Relaxed surfaces of In2BiTe (R-3m)

Miller indices refer to the conventional cell with roughly a = 4.4 Å, c = 21.9 Å. A slab's termination, or an adsorbate's site, needn't be the most stable one. Unless it was free, the lattice is the bulk crystal's, which may come from another functional.

A (10-14) slab (5 Bi, 10 In and 5 Te atoms), relaxed in r2SCAN:
20
Lattice="4.3856 0 0 0 8.8772 0 0 0 26.9748" pbc="T T F"
Bi 2.193 2.247 6.855
Te 2.193 6.745 7.267
In 0 0.066 7.353
In 0 4.425 7.443
In 2.193 2.337 9.932
In 2.193 6.714 10.326
Te 0 0.106 10.369
Bi 0 4.458 10.445
In 0 0.094 13.475
Te 2.193 2.272 13.487
In 0 4.45 13.5
Bi 2.193 6.711 13.487
Bi 0 0.086 16.53
Te 0 4.438 16.606
In 2.193 6.708 16.649
In 2.193 2.207 17.043
In 0 0.119 19.532
In 0 4.478 19.621
Te 2.193 6.677 19.707
Bi 2.193 2.297 20.12

A (10-17) slab (7 Bi, 14 In and 7 Te atoms), relaxed in r2SCAN with the first 12 atoms held:
28
Lattice="4.3856 0 0 -2.1928 11.4759 0 0 0 30.7731" pbc="T T F"
In 0 9.361 12.056
Te 2.193 7.204 12.684
In 0 5.048 13.313
Bi 2.193 2.933 13.891
In 0 0.818 14.469
Te 0 10.137 15.097
In 2.193 7.981 15.726
Bi 0 5.866 16.304
In 2.193 3.751 16.882
Te 0 1.594 17.511
In 0 10.914 18.139
Bi 2.193 8.799 18.717
In -0.005 3.342 7.189
Te 2.188 1.211 7.906
In 2.189 10.607 8.723
Bi -0.004 8.446 8.937
In 2.189 6.494 9.767
Te -0.004 4.353 10.237
In 2.194 2.11 10.807
Bi 0.001 0.03 11.579
In 0 6.78 19.34
Te 2.198 4.448 19.832
In 0.005 2.572 20.225
Bi -0.001 11.174 21.393
In 2.193 8.808 21.868
Te 0.003 6.722 22.417
Bi -0.002 1.345 22.803
In 2.197 4.514 22.981

A (1 0 -1 10) slab (7 Bi, 14 In and 7 Te atoms), relaxed in r2SCAN with the first 10 atoms held:
28
Lattice="4.3856 0 0 0 14.6095 0 0 0 27.7846" pbc="T T F"
Bi 0 0 11.997
Te 2.193 7.305 11.997
In 2.193 12.619 12.916
In 0 5.282 12.973
Bi 2.193 3.291 13.892
Te 0 10.596 13.892
In 0 1.301 14.812
In 2.193 8.573 14.868
Bi 0 6.582 15.788
Te 2.193 13.887 15.788
In 0 3.441 7.14
Te 2.193 1.368 8.019
Bi 0 9.961 8.497
In 0 14.009 8.939
In 2.193 6.226 8.982
Bi 2.193 11.732 9.731
Te 0 4.259 10.16
In 2.193 2.104 10.982
In 0 9.133 11.243
In 0 12.059 16.542
In 2.193 4.479 16.803
Te 0 2.323 17.625
Bi 2.193 9.46 18.053
In 2.193 0.357 18.803
In 0 7.183 18.846
Bi 0 11.231 19.287
Te 2.193 5.214 19.766
In 0 3.142 20.645

A (01-12) slab (4 Bi, 8 In and 4 Te atoms), relaxed in r2SCAN with the first 8 atoms held:
16
Lattice="4.3856 0 0 0 7.7183 0 0 0 27.0281" pbc="T T F"
In 0 0.03 10.818
In 2.193 3.95 10.839
Te 2.193 1.367 12.622
Bi 0 5.226 12.622
In 0 2.705 14.427
In 2.193 6.502 14.406
Te 0 0.121 16.21
Bi 2.193 3.98 16.21
In 2.193 1.383 7.203
In 0 5.082 7.271
Bi 2.193 6.473 8.98
Te 0 2.541 9.161
In 2.193 1.415 17.785
Bi 0 3.717 18.461
In 0 6.513 18.96
Te 2.193 0.012 20.339
